Relaxed surfaces of Li2CdHgBi2 (P21/m)

Miller indices refer to the conventional cell with roughly a = 9.8 Å, b = 4.9 Å, c = 6.7 Å, beta = 90.3°. A slab's termination, or an adsorbate's site, needn't be the most stable one. Unless it was free, the lattice is the bulk crystal's, which may come from another functional.

A (100) slab (8 Bi, 4 Cd, 4 Hg and 8 Li atoms), relaxed in r2SCAN+D4:
24
Lattice="4.8701 0 0 0 6.6249 0 0 0 32.4299" pbc="T T F"
Bi 3.653 1.667 7.162
Li 1.218 6.604 7.806
Hg 1.218 2.82 8.364
Cd 3.653 6.503 9.489
Li 3.653 3.271 9.83
Bi 1.218 5.026 10.301
Bi 3.653 1.501 12.199
Li 1.218 3.27 12.663
Cd 1.218 0.067 13.027
Hg 3.653 3.58 14.259
Li 3.653 6.578 14.76
Bi 1.218 4.842 15.292
Bi 3.653 1.606 17.137
Li 1.218 6.495 17.67
Hg 1.218 2.868 18.171
Cd 3.653 6.381 19.403
Li 3.653 3.179 19.767
Bi 1.218 4.947 20.231
Bi 3.653 1.422 22.129
Li 1.218 3.177 22.599
Cd 1.218 6.571 22.941
Hg 3.653 3.628 24.066
Li 3.653 6.47 24.624
Bi 1.218 4.781 25.268

A (100) slab (8 Bi, 4 Cd, 4 Hg and 8 Li atoms), relaxed in r2SCAN+D4:
24
Lattice="4.8701 0 0 0 6.6249 0 0 0 32.392" pbc="T T F"
Bi 3.653 1.593 7.11
Li 1.218 3.273 7.79
Cd 1.218 0.385 8.259
Hg 3.653 3.581 9.242
Li 3.653 6.603 9.766
Bi 1.218 4.902 10.279
Bi 3.653 1.662 12.157
Li 1.218 6.539 12.671
Hg 1.218 2.909 13.214
Cd 3.653 6.447 14.428
Li 3.653 3.242 14.771
Bi 1.218 5.009 15.253
Bi 3.653 1.498 17.139
Li 1.218 3.266 17.621
Cd 1.218 0.06 17.964
Hg 3.653 3.598 19.178
Li 3.653 6.593 19.721
Bi 1.218 4.846 20.235
Bi 3.653 1.605 22.113
Li 1.218 6.529 22.626
Hg 1.218 2.926 23.15
Cd 3.653 6.122 24.133
Li 3.653 3.234 24.602
Bi 1.218 4.915 25.282
